Relaxed structures from a DFT study of SiH3(NMe2) adsorbed on AlN(0001), with NH2 on three in four of the top Al atoms and NH3 on the rest

They can include metastable forms and reference structures, such as a clean host or a free molecule. Learned potentials proposed many of the starting structures, and made any amorphous part.

A slab (Al48C2H45N61Si), relaxed in r2SCAN+rVV10 with the first 57 atoms held:
157
Lattice="10.7517 0 0 -5.3759 9.3113 0 0 0 33" pbc="T T F"
H 1.787 0.009 5
H -0.886 1.552 5
H 1.786 3.095 5
H 7.163 3.113 5
H 4.49 4.656 5
H 1.787 6.216 5
H 7.163 6.199 5
H -0.885 7.759 5
H 1.787 9.303 5
N 7.169 0.002 6.022
N 4.48 1.552 6.023
N 9.854 1.552 6.022
N 1.793 3.106 6.022
N 7.169 3.103 6.022
N -0.896 4.656 6.023
N 4.478 4.656 6.022
N -3.583 6.209 6.023
N 1.793 6.206 6.022
N -0.897 7.76 6.023
N 4.48 7.759 6.023
N -3.583 9.31 6.023
Al 3.621 0.063 6.587
Al 0.896 1.552 6.617
Al 6.199 1.552 6.587
Al 3.62 3.041 6.587
Al -1.755 3.167 6.587
Al 0.823 4.656 6.587
Al 6.272 4.656 6.617
Al -1.755 6.144 6.587
Al 3.62 6.271 6.587
Al 0.896 7.76 6.617
Al 6.199 7.759 6.587
Al 3.621 9.248 6.587
N 3.584 0 8.482
N 8.96 0 8.482
N 0.896 1.552 8.482
N 6.272 1.552 8.482
N -1.792 3.104 8.482
N 3.584 3.104 8.482
N 0.896 4.656 8.482
N 6.272 4.656 8.482
N -1.792 6.207 8.482
N 3.584 6.207 8.482
N -4.48 7.759 8.482
N 0.896 7.759 8.482
Al 1.792 0 9.07
Al 7.168 0 9.07
Al -0.896 1.552 9.07
Al 4.48 1.552 9.07
Al 1.792 3.104 9.07
Al 7.168 3.104 9.07
Al -0.896 4.656 9.07
Al 4.48 4.656 9.07
Al -3.584 6.207 9.07
Al 1.792 6.207 9.07
Al -0.896 7.759 9.07
Al 4.48 7.759 9.07
N 1.79 0.006 10.946
N 1.786 3.102 10.949
N 4.484 4.652 10.949
N 1.793 6.213 10.95
N 7.163 6.203 10.946
N -0.89 7.758 10.946
N -0.893 1.549 10.953
N 4.481 1.553 10.957
N 7.169 3.108 10.952
N -0.895 4.654 10.958
N 4.478 7.759 10.958
N 1.788 9.31 10.953
Al 8.953 0.003 11.569
Al 0.895 1.553 11.583
Al 6.277 1.556 11.568
Al 3.576 3.107 11.562
Al 8.961 3.097 11.569
Al 0.903 4.662 11.564
Al 6.272 4.654 11.582
Al -1.797 6.212 11.554
Al 3.585 6.199 11.563
Al -4.474 7.761 11.554
Al 0.898 7.76 11.583
Al -1.794 9.305 11.553
N 3.564 3.101 13.443
N 0.904 4.675 13.446
N -1.802 6.213 13.43
N 3.596 6.192 13.445
N -4.471 7.765 13.43
N -1.793 9.3 13.429
N 0.895 1.553 13.462
N 6.273 1.565 13.454
N -1.782 3.097 13.454
N 6.272 4.654 13.462
N 0.897 7.76 13.463
N 3.572 9.307 13.455
Al 4.47 1.547 13.968
Al -0.895 4.667 13.969
Al 4.488 7.754 13.969
Al 1.798 0.003 14.066
Al 7.153 0.005 14.091
Al 9.859 1.538 14.091
Al 1.77 3.113 14.08
Al 7.179 3.114 14.09
Al 4.483 4.631 14.077
Al 1.811 6.223 14.082
Al 7.162 6.212 14.066
Al -0.898 7.753 14.066
N 1.85 0.081 15.93
N 7.001 0.065 15.936
N 9.884 1.379 15.937
N 4.401 1.506 15.901
N 1.585 3.123 15.92
N 7.304 3.216 15.936
N 4.57 4.461 15.92
N -0.895 4.74 15.902
N 7.065 6.216 15.931
N 1.918 6.385 15.925
N -0.857 7.666 15.928
N 4.555 7.718 15.903
H 0.973 0.508 16.231
H 5.195 0.951 16.238
H 3.507 1.056 16.182
H 4.468 2.478 16.231
H -0.09 4.191 16.232
H -1.773 4.333 16.241
H 7.137 5.243 16.229
H -0.835 5.738 16.187
H 5.392 7.17 16.185
H 3.679 7.293 16.234
H -0.049 8.209 16.234
H 4.64 8.684 16.238
H 7.168 0.938 16.414
H 9.044 1.086 16.412
H 1.805 2.258 16.399
H 7.977 2.638 16.415
H 5.201 5.1 16.388
H 1.054 6.613 16.404
H -2.905 6.665 16.393
H -1.636 8.115 16.395
H -3.528 8.491 16.393
H -0.379 2.077 16.483
H 6.452 3.291 16.476
H 1.949 3.874 16.488
H 3.727 4.413 16.474
H 2.384 5.688 16.487
H 1.981 8.6 16.479
H 4.372 3.376 18.513
H 4.449 5.79 18.482
H 0.457 5.936 18.685
H 2.838 2.538 18.783
H 0.377 3.491 18.78
N 2.719 4.637 18.788
H 2.98 6.722 18.796
C 3.437 3.401 19.081
C 3.527 5.818 19.072
Si 1.056 4.712 19.272
H 3.688 3.3 20.148
H 3.81 5.891 20.132
H 0.884 4.778 20.755

A slab (Al48C2H45N61Si), relaxed in r2SCAN+rVV10 with the first 57 atoms held:
157
Lattice="10.7517 0 0 -5.3759 9.3113 0 0 0 33" pbc="T T F"
H 1.787 0.009 5
H -0.886 1.552 5
H 1.786 3.095 5
H 7.163 3.113 5
H 4.49 4.656 5
H 1.787 6.216 5
H 7.163 6.199 5
H -0.885 7.759 5
H 1.787 9.303 5
N 7.169 0.002 6.022
N 4.48 1.552 6.023
N 9.854 1.552 6.022
N 1.793 3.106 6.022
N 7.169 3.103 6.022
N -0.896 4.656 6.023
N 4.478 4.656 6.022
N -3.583 6.209 6.023
N 1.793 6.206 6.022
N -0.897 7.76 6.023
N 4.48 7.759 6.023
N -3.583 9.31 6.023
Al 3.621 0.063 6.587
Al 0.896 1.552 6.617
Al 6.199 1.552 6.587
Al 3.62 3.041 6.587
Al -1.755 3.167 6.587
Al 0.823 4.656 6.587
Al 6.272 4.656 6.617
Al -1.755 6.144 6.587
Al 3.62 6.271 6.587
Al 0.896 7.76 6.617
Al 6.199 7.759 6.587
Al 3.621 9.248 6.587
N 3.584 0 8.482
N 8.96 0 8.482
N 0.896 1.552 8.482
N 6.272 1.552 8.482
N -1.792 3.104 8.482
N 3.584 3.104 8.482
N 0.896 4.656 8.482
N 6.272 4.656 8.482
N -1.792 6.207 8.482
N 3.584 6.207 8.482
N -4.48 7.759 8.482
N 0.896 7.759 8.482
Al 1.792 0 9.07
Al 7.168 0 9.07
Al -0.896 1.552 9.07
Al 4.48 1.552 9.07
Al 1.792 3.104 9.07
Al 7.168 3.104 9.07
Al -0.896 4.656 9.07
Al 4.48 4.656 9.07
Al -3.584 6.207 9.07
Al 1.792 6.207 9.07
Al -0.896 7.759 9.07
Al 4.48 7.759 9.07
N 1.791 0.007 10.946
N -0.891 1.549 10.949
N 7.167 3.11 10.949
N 7.162 6.203 10.947
N -0.89 7.757 10.947
N 1.787 9.308 10.949
N 4.479 1.554 10.958
N 1.788 3.103 10.953
N -0.894 4.655 10.958
N 4.482 4.652 10.953
N 1.793 6.212 10.953
N 4.478 7.758 10.957
Al 8.954 0.003 11.56
Al 0.897 1.553 11.583
Al 6.278 1.555 11.561
Al 3.577 3.107 11.569
Al 8.959 3.097 11.561
Al 0.902 4.66 11.569
Al 6.27 4.655 11.584
Al -1.799 6.212 11.556
Al 3.584 6.2 11.568
Al -4.473 7.763 11.555
Al 0.896 7.758 11.583
Al -1.792 9.304 11.556
N 6.277 1.563 13.441
N -1.786 3.094 13.441
N -1.806 6.21 13.432
N -4.472 7.77 13.431
N -1.787 9.298 13.432
N 3.572 9.31 13.439
N 0.897 1.554 13.462
N 3.568 3.1 13.457
N 0.899 4.671 13.456
N 6.269 4.656 13.463
N 3.594 6.197 13.455
N 0.897 7.757 13.463
Al 4.481 1.544 13.97
Al -0.904 4.659 13.97
Al 4.486 7.764 13.969
Al 1.803 0.006 14.068
Al 7.157 0.009 14.08
Al 9.853 1.537 14.076
Al 1.772 3.108 14.088
Al 7.18 3.109 14.082
Al 4.484 4.637 14.088
Al 1.805 6.222 14.087
Al 7.156 6.214 14.069
Al -0.896 7.747 14.07
N 1.89 0.097 15.931
N 9.929 1.414 15.921
N 4.471 1.453 15.901
N 1.604 3.158 15.937
N 7.245 3.242 15.925
N 4.519 4.473 15.934
N -0.974 4.712 15.903
N 7.034 6.248 15.931
N 1.934 6.334 15.935
N -0.863 7.623 15.932
N 4.565 7.798 15.901
N 1.64 9.308 15.922
H 5.285 0.878 16.178
H 3.582 0.997 16.193
H -1.875 4.285 16.181
H -0.93 5.711 16.191
H 5.407 7.261 16.191
H 4.647 8.792 16.177
H 1.048 0.563 16.264
H -0.192 2.107 16.316
H 4.56 2.393 16.292
H 6.333 3.456 16.319
H -0.196 4.171 16.285
H 7.05 5.287 16.266
H 3.707 7.397 16.284
H -0.037 8.113 16.268
H 1.908 8.412 16.319
H 1.79 4.04 16.394
H 3.678 4.167 16.401
H 2.615 5.74 16.386
H -2.918 6.67 16.39
H -1.626 8.104 16.396
H -3.518 8.506 16.392
H 7.375 0.722 16.523
H 9.098 1.382 16.491
H 1.962 2.404 16.508
H 7.679 2.551 16.518
H 4.999 5.147 16.515
H 1.107 6.396 16.514
H 9.694 0.27 18.494
H -0.979 2.681 18.474
H 5.766 2.805 18.644
H 5.709 0.361 18.777
N 8.041 1.531 18.773
H 8.3 3.617 18.765
H 2.784 8.745 18.778
C 8.762 0.297 19.068
C 8.845 2.716 19.055
Si 6.376 1.597 19.252
H 9.019 0.201 20.133
H 9.118 2.797 20.118
H 6.201 1.689 20.733

A slab (Al48C2H45N61Si), relaxed in r2SCAN+rVV10 with the first 57 atoms held:
157
Lattice="10.7517 0 0 -5.3759 9.3113 0 0 0 33" pbc="T T F"
H 1.787 0.009 5
H -0.886 1.552 5
H 1.786 3.095 5
H 7.163 3.113 5
H 4.49 4.656 5
H 1.787 6.216 5
H 7.163 6.199 5
H -0.885 7.759 5
H 1.787 9.303 5
N 7.169 0.002 6.022
N 4.48 1.552 6.023
N 9.854 1.552 6.022
N 1.793 3.106 6.022
N 7.169 3.103 6.022
N -0.896 4.656 6.023
N 4.478 4.656 6.022
N -3.583 6.209 6.023
N 1.793 6.206 6.022
N -0.897 7.76 6.023
N 4.48 7.759 6.023
N -3.583 9.31 6.023
Al 3.621 0.063 6.587
Al 0.896 1.552 6.617
Al 6.199 1.552 6.587
Al 3.62 3.041 6.587
Al -1.755 3.167 6.587
Al 0.823 4.656 6.587
Al 6.272 4.656 6.617
Al -1.755 6.144 6.587
Al 3.62 6.271 6.587
Al 0.896 7.76 6.617
Al 6.199 7.759 6.587
Al 3.621 9.248 6.587
N 3.584 0 8.482
N 8.96 0 8.482
N 0.896 1.552 8.482
N 6.272 1.552 8.482
N -1.792 3.104 8.482
N 3.584 3.104 8.482
N 0.896 4.656 8.482
N 6.272 4.656 8.482
N -1.792 6.207 8.482
N 3.584 6.207 8.482
N -4.48 7.759 8.482
N 0.896 7.759 8.482
Al 1.792 0 9.07
Al 7.168 0 9.07
Al -0.896 1.552 9.07
Al 4.48 1.552 9.07
Al 1.792 3.104 9.07
Al 7.168 3.104 9.07
Al -0.896 4.656 9.07
Al 4.48 4.656 9.07
Al -3.584 6.207 9.07
Al 1.792 6.207 9.07
Al -0.896 7.759 9.07
Al 4.48 7.759 9.07
N 1.792 0.008 10.946
N 7.161 6.204 10.946
N -0.889 7.756 10.946
N -0.893 1.548 10.951
N 4.48 1.554 10.958
N 1.786 3.103 10.951
N 7.169 3.109 10.951
N -0.895 4.654 10.958
N 4.484 4.651 10.951
N 1.794 6.213 10.95
N 4.478 7.759 10.959
N 1.787 9.31 10.951
Al 8.953 0.004 11.566
Al 0.895 1.553 11.583
Al 6.278 1.556 11.566
Al 3.575 3.107 11.566
Al 8.96 3.096 11.566
Al 0.903 4.662 11.566
Al 6.271 4.654 11.583
Al -1.8 6.211 11.553
Al 3.586 6.198 11.566
Al -4.473 7.764 11.554
Al 0.898 7.759 11.582
Al -1.792 9.303 11.554
N -1.783 3.094 13.45
N 0.901 4.678 13.45
N -1.809 6.21 13.428
N -4.469 7.774 13.43
N -1.786 9.296 13.43
N 0.895 1.554 13.461
N 6.276 1.566 13.45
N 3.562 3.099 13.45
N 6.271 4.654 13.461
N 3.599 6.192 13.45
N 0.898 7.759 13.46
N 3.569 9.309 13.451
Al 4.475 1.545 13.966
Al -0.901 4.663 13.965
Al 4.489 7.759 13.966
Al 1.807 0.008 14.068
Al 7.152 0.005 14.087
Al 9.858 1.537 14.088
Al 1.766 3.112 14.084
Al 7.179 3.115 14.087
Al 4.486 4.63 14.086
Al 1.812 6.226 14.085
Al 7.155 6.217 14.067
Al -0.897 7.743 14.063
N 6.992 0.056 15.934
N 1.886 0.163 15.917
N 9.891 1.377 15.933
N 4.427 1.485 15.896
N 1.566 3.176 15.927
N 7.306 3.221 15.934
N 4.531 4.427 15.929
N -0.932 4.737 15.894
N 6.985 6.205 15.914
N 1.962 6.368 15.928
N -0.807 7.601 15.915
N 4.569 7.744 15.893
H 0.997 0.537 16.247
H 5.205 0.895 16.214
H 3.509 1.065 16.159
H 4.533 2.443 16.247
H -0.157 4.165 16.248
H -1.834 4.362 16.212
H 7.098 5.249 16.246
H -0.836 5.742 16.155
H 5.388 7.152 16.152
H -0.045 8.193 16.242
H 4.702 8.709 16.218
H 3.687 7.362 16.251
H 7.184 0.921 16.418
H 9.061 1.085 16.427
H 7.97 2.63 16.411
H 1.792 4.037 16.403
H 3.671 4.193 16.404
H 2.594 5.745 16.41
H -0.355 2.071 16.466
H 1.874 2.389 16.485
H 6.449 3.299 16.468
H 5.058 5.084 16.489
H 1.125 6.499 16.482
H -3.17 6.77 16.503
H -1.61 7.85 16.475
H 1.976 8.579 16.459
H -3.308 8.667 16.498
H -1.02 6.485 18.474
H -0.974 8.889 18.471
H -4.983 8.95 18.623
H 2.914 0.492 18.748
H -2.534 5.62 18.77
H 5.748 6.506 18.787
N -2.689 7.715 18.769
C -1.904 8.913 19.048
C -1.946 6.494 19.058
Si -4.354 7.758 19.243
H -1.68 6.4 20.122
H -1.638 9.005 20.112
H -4.534 7.864 20.723

A slab (Al48C2H45N61Si), relaxed in r2SCAN+rVV10 with the first 57 atoms held:
157
Lattice="10.7517 0 0 -5.3759 9.3113 0 0 0 33" pbc="T T F"
H 1.787 0.009 5
H -0.886 1.552 5
H 1.786 3.095 5
H 7.163 3.113 5
H 4.49 4.656 5
H 1.787 6.216 5
H 7.163 6.199 5
H -0.885 7.759 5
H 1.787 9.303 5
N 7.169 0.002 6.022
N 4.48 1.552 6.023
N 9.854 1.552 6.022
N 1.793 3.106 6.022
N 7.169 3.103 6.022
N -0.896 4.656 6.023
N 4.478 4.656 6.022
N -3.583 6.209 6.023
N 1.793 6.206 6.022
N -0.897 7.76 6.023
N 4.48 7.759 6.023
N -3.583 9.31 6.023
Al 3.621 0.063 6.587
Al 0.896 1.552 6.617
Al 6.199 1.552 6.587
Al 3.62 3.041 6.587
Al -1.755 3.167 6.587
Al 0.823 4.656 6.587
Al 6.272 4.656 6.617
Al -1.755 6.144 6.587
Al 3.62 6.271 6.587
Al 0.896 7.76 6.617
Al 6.199 7.759 6.587
Al 3.621 9.248 6.587
N 3.584 0 8.482
N 8.96 0 8.482
N 0.896 1.552 8.482
N 6.272 1.552 8.482
N -1.792 3.104 8.482
N 3.584 3.104 8.482
N 0.896 4.656 8.482
N 6.272 4.656 8.482
N -1.792 6.207 8.482
N 3.584 6.207 8.482
N -4.48 7.759 8.482
N 0.896 7.759 8.482
Al 1.792 0 9.07
Al 7.168 0 9.07
Al -0.896 1.552 9.07
Al 4.48 1.552 9.07
Al 1.792 3.104 9.07
Al 7.168 3.104 9.07
Al -0.896 4.656 9.07
Al 4.48 4.656 9.07
Al -3.584 6.207 9.07
Al 1.792 6.207 9.07
Al -0.896 7.759 9.07
Al 4.48 7.759 9.07
N 1.79 0.006 10.946
N 1.786 3.102 10.949
N 4.485 4.651 10.949
N 1.793 6.213 10.949
N 7.164 6.202 10.946
N -0.889 7.758 10.946
N -0.893 1.549 10.953
N 4.481 1.554 10.958
N 7.169 3.108 10.953
N -0.895 4.654 10.958
N 4.479 7.759 10.957
N 1.788 9.31 10.952
Al 8.954 0.003 11.568
Al 0.895 1.553 11.583
Al 6.278 1.556 11.568
Al 3.576 3.107 11.563
Al 8.961 3.097 11.569
Al 0.903 4.661 11.563
Al 6.272 4.654 11.583
Al -1.797 6.212 11.554
Al 3.585 6.199 11.562
Al -4.473 7.761 11.553
Al 0.898 7.76 11.582
Al -1.793 9.305 11.554
N 3.563 3.101 13.446
N 0.904 4.674 13.446
N -1.801 6.213 13.43
N 3.597 6.192 13.443
N -4.47 7.764 13.429
N -1.791 9.3 13.429
N 0.895 1.553 13.462
N 6.274 1.565 13.454
N -1.781 3.096 13.455
N 6.272 4.654 13.462
N 0.898 7.76 13.462
N 3.573 9.306 13.454
Al 4.471 1.547 13.969
Al -0.895 4.666 13.97
Al 4.49 7.753 13.968
Al 1.799 0.002 14.065
Al 7.154 0.005 14.09
Al 9.859 1.536 14.091
Al 1.769 3.113 14.082
Al 7.179 3.114 14.091
Al 4.483 4.632 14.08
Al 1.812 6.223 14.078
Al 7.163 6.212 14.065
Al -0.897 7.752 14.066
N 1.854 0.081 15.928
N 7.003 0.062 15.935
N 9.884 1.374 15.936
N 4.405 1.509 15.901
N 1.575 3.123 15.925
N 7.306 3.216 15.937
N 4.569 4.466 15.92
N -0.896 4.743 15.903
N 7.069 6.218 15.93
N 1.918 6.383 15.921
N -0.851 7.666 15.93
N 4.56 7.715 15.901
H 0.98 0.509 16.234
H 5.196 0.952 16.241
H 3.511 1.063 16.186
H 4.479 2.481 16.231
H -0.089 4.196 16.234
H -1.775 4.334 16.239
H 7.139 5.245 16.23
H -0.84 5.742 16.185
H 5.396 7.166 16.182
H 3.684 7.287 16.23
H -0.044 8.215 16.228
H 4.644 8.68 16.237
H 7.166 0.935 16.414
H 9.044 1.083 16.413
H 1.81 2.261 16.403
H 7.981 2.634 16.411
H 5.209 5.09 16.398
H 1.05 6.61 16.39
H -2.9 6.667 16.392
H -1.63 8.12 16.394
H -3.521 8.493 16.394
H -0.374 2.072 16.478
H 6.458 3.29 16.484
H 1.95 3.875 16.486
H 3.739 4.407 16.492
H 2.382 5.676 16.473
H 1.989 8.599 16.477
H 0.862 5.615 18.486
H 3.006 6.73 18.506
H 2.701 2.065 18.673
H 4.868 3.199 18.771
H 0.772 3.877 18.799
N 2.717 4.672 18.786
H 4.489 5.804 18.779
C 1.292 4.797 19.073
C 3.443 5.904 19.076
Si 3.47 3.186 19.265
H 1.092 5.008 20.135
H 3.408 6.176 20.141
H 3.5 2.999 20.747
